Relaxed surfaces of Hf2Co (I4/mcm)

Miller indices refer to the conventional cell with roughly a = 6.3 Å, c = 5.5 Å. A slab's termination, or an adsorbate's site, needn't be the most stable one. Unless it was free, the lattice is the bulk crystal's, which may come from another functional.

A (110) slab (16 Co and 32 Hf atoms, net moment 0.6 μB), relaxed in r2SCAN:
48
Lattice="5.2057 0 0 -0.6705 9.3717 0 0 0 32.6322" pbc="T T F"
Hf 1.428 7.366 7.838
Hf 3.906 9.035 7.838
Hf 1.968 1.095 9.037
Hf 4.037 5.933 9.037
Co 4.568 1.158 9.697
Co 1.437 5.871 9.697
Co 0.064 8.2 9.693
Co 3.002 3.514 9.782
Hf 0.399 3.514 10.257
Hf 2.667 8.2 10.502
Hf 3.191 1.998 11.848
Hf 2.814 5.031 11.848
Hf 0.589 0.358 11.933
Hf 0.209 6.671 11.933
Hf 0.399 3.514 13.41
Hf 2.667 8.2 13.506
Co 4.48 1.18 14.114
Co 3.002 3.514 14.097
Co 1.524 5.849 14.114
Co 0.064 8.2 14.135
Hf 1.87 1.188 14.768
Hf 4.134 5.841 14.768
Hf 4.284 2.685 16.296
Hf 1.72 4.344 16.296
Hf 1.346 7.371 16.337
Hf 3.988 9.03 16.337
Hf 1.867 1.155 17.865
Hf 4.138 5.873 17.865
Co 4.462 1.163 18.519
Co 3.002 3.514 18.498
Co 1.542 5.866 18.519
Co 0.064 8.2 18.535
Hf 0.399 3.514 19.126
Hf 2.667 8.2 19.222
Hf 3.147 1.985 20.699
Hf 2.857 5.044 20.699
Hf 0.546 0.345 20.784
Hf 0.252 6.684 20.784
Hf 0.399 3.514 22.13
Hf 2.667 8.2 22.375
Co 4.375 1.185 22.935
Co 3.002 3.514 22.939
Co 1.63 5.844 22.935
Co 0.064 8.2 22.85
Hf 1.769 1.247 23.595
Hf 4.235 5.781 23.595
Hf 4.366 2.68 24.794
Hf 1.638 4.349 24.794

A (100) slab (16 Co and 32 Hf atoms), relaxed in r2SCAN:
48
Lattice="5.5308 0 0 0 12.4712 0 0 0 27.4712" pbc="T T F"
Co 1.384 3.111 7.636
Co 4.147 3.111 7.636
Hf 5.53 1.064 8.58
Hf 2.766 5.16 8.58
Hf 0 7.28 8.707
Hf 2.765 11.415 8.707
Hf 2.764 2.099 9.548
Hf 0.001 4.125 9.546
Hf 2.766 8.26 9.714
Hf 0 10.436 9.715
Co 1.381 0.026 10.439
Co 4.149 0.026 10.44
Co 1.384 6.198 10.438
Co 4.147 6.198 10.439
Hf 0 1.973 11.734
Hf 2.765 4.252 11.734
Hf 0 8.273 11.704
Hf 2.765 10.422 11.704
Hf 2.766 1.069 12.655
Hf 0 5.157 12.655
Hf 2.765 7.324 12.668
Hf 0 11.372 12.669
Co 1.383 3.113 13.669
Co 4.148 3.113 13.669
Co 1.383 9.348 13.802
Co 4.148 9.348 13.802
Hf 0 1.089 14.803
Hf 2.765 5.137 14.803
Hf 0 7.304 14.816
Hf 2.765 11.392 14.816
Hf 2.765 8.209 15.737
Hf 0 10.488 15.737
Hf 2.766 2.039 15.767
Hf 0 4.188 15.767
Co 1.383 6.263 17.033
Co 4.147 6.263 17.033
Co 1.382 12.435 17.032
Co 4.149 12.435 17.032
Hf 0 2.025 17.756
Hf 2.765 4.202 17.757
Hf 5.53 8.336 17.925
Hf 2.766 10.362 17.923
Hf 2.766 1.046 18.764
Hf 0 5.181 18.765
Hf 2.764 7.301 18.892
Hf 0.001 11.397 18.891
Co 4.146 9.35 19.835
Co 1.383 9.35 19.835

A (310) slab (12 Co and 24 Hf atoms), relaxed in r2SCAN:
36
Lattice="5.5308 0 0 -2.7654 9.8578 0 0 0 25.6693" pbc="T T F"
Hf 2.767 4.174 7.74
Hf 2.767 7.79 7.706
Co -1.262 9.838 7.979
Co 1.266 9.838 7.979
Hf 0.001 2.208 8.197
Hf 0.001 5.473 8.412
Hf 2.766 1.532 9.557
Hf 0.002 8.184 9.638
Co 1.373 3.763 9.7
Co 4.16 3.764 9.7
Hf 2.766 6.222 10.127
Hf 2.767 9.467 10.126
Hf 0.001 2.408 11.526
Hf 0.001 5.613 11.494
Co -1.385 7.856 11.928
Co 1.386 7.856 11.928
Hf 2.766 3.563 12.156
Hf 2.765 0.245 12.309
Hf 2.765 9.608 13.36
Hf 2.765 6.291 13.513
Co 1.385 1.998 13.742
Co 4.145 1.997 13.742
Hf -0.001 7.445 14.143
Hf -0.001 4.241 14.175
Hf 2.764 0.386 15.544
Hf 2.764 3.631 15.542
Hf -0.002 1.67 16.032
Co -1.373 6.09 15.969
Co 1.371 6.09 15.969
Hf 2.765 8.321 16.112
Hf -0.001 4.38 17.258
Hf -0.001 7.645 17.473
Co 1.262 0.015 17.691
Co 4.265 0.016 17.69
Hf 2.764 5.68 17.93
Hf 2.764 2.064 17.963

A (321) slab (28 Co and 56 Hf atoms), relaxed in r2SCAN with the first 30 atoms held:
84
Lattice="10.4074 0 0 -3.0592 12.5157 0 0 0 26.4336" pbc="T T F"
Hf 1.072 3.697 11.411
Hf 6.276 3.697 11.411
Co -0.06 6.119 11.628
Co 5.144 6.119 11.628
Hf 0.911 0.189 11.751
Hf 6.115 0.189 11.751
Hf 3.498 1.725 12.33
Hf 8.702 1.725 12.33
Co 1.41 8.311 12.453
Co 6.613 8.311 12.453
Hf 0.277 10.733 12.67
Hf 5.481 10.733 12.67
Hf -1.192 8.082 13.062
Hf 4.011 8.082 13.062
Co -2.324 10.503 13.279
Co 2.879 10.503 13.279
Hf 3.85 4.574 13.402
Hf 9.054 4.574 13.402
Hf 1.234 6.11 13.981
Hf 6.437 6.11 13.981
Co 2.204 0.18 14.104
Co 7.408 0.18 14.104
Hf 1.072 2.602 14.321
Hf 6.276 2.602 14.321
Hf 1.747 12.466 14.713
Hf 6.951 12.466 14.713
Co 3.674 2.372 14.93
Co 8.878 2.372 14.93
Hf 1.586 8.958 15.053
Hf 6.789 8.958 15.053
Co -0.167 7.755 7.7
Co 5.037 7.755 7.7
Hf -1.209 10.139 7.771
Hf 3.995 10.139 7.771
Hf 2.495 7.57 8.185
Hf 7.698 7.57 8.185
Co 1.428 9.9 8.422
Co 6.631 9.9 8.422
Hf 2.396 3.88 8.664
Hf 7.6 3.88 8.664
Hf -0.156 5.516 9.163
Hf 5.048 5.516 9.163
Co -2.282 12.054 9.247
Co 2.922 12.054 9.247
Hf -0.284 2.004 9.343
Hf 4.919 2.004 9.343
Hf 0.292 11.879 9.728
Hf 5.496 11.879 9.728
Co 2.297 1.789 9.927
Co 7.501 1.789 9.927
Hf 0.086 8.392 10.083
Hf 5.289 8.392 10.083
Co 3.731 3.916 10.737
Co 8.934 3.916 10.737
Hf 2.712 9.873 10.656
Hf 7.915 9.873 10.656
Hf 2.523 6.343 10.977
Hf 7.727 6.343 10.977
Hf -1.039 10.426 15.658
Hf 4.164 10.426 15.658
Co -0.073 4.49 15.862
Co 5.131 4.49 15.862
Hf -1.262 6.989 15.892
Hf 3.941 6.989 15.892
Hf 2.516 4.316 16.447
Hf 7.72 4.316 16.447
Hf 2.348 0.741 16.566
Hf 7.551 0.741 16.566
Co 1.318 6.711 16.658
Co 6.522 6.711 16.658
Hf -0.244 2.274 17.061
Hf 4.96 2.274 17.061
Co 2.699 8.902 17.443
Co 7.903 8.902 17.443
Hf 1.646 11.301 17.543
Hf 6.849 11.301 17.543
Hf 0.127 8.625 18.023
Hf 5.331 8.625 18.023
Hf -0.038 5.356 18.145
Hf 5.165 5.356 18.145
Co -0.918 11.066 18.051
Co 4.286 11.066 18.051
Hf 2.681 6.947 18.732
Hf 7.885 6.947 18.732
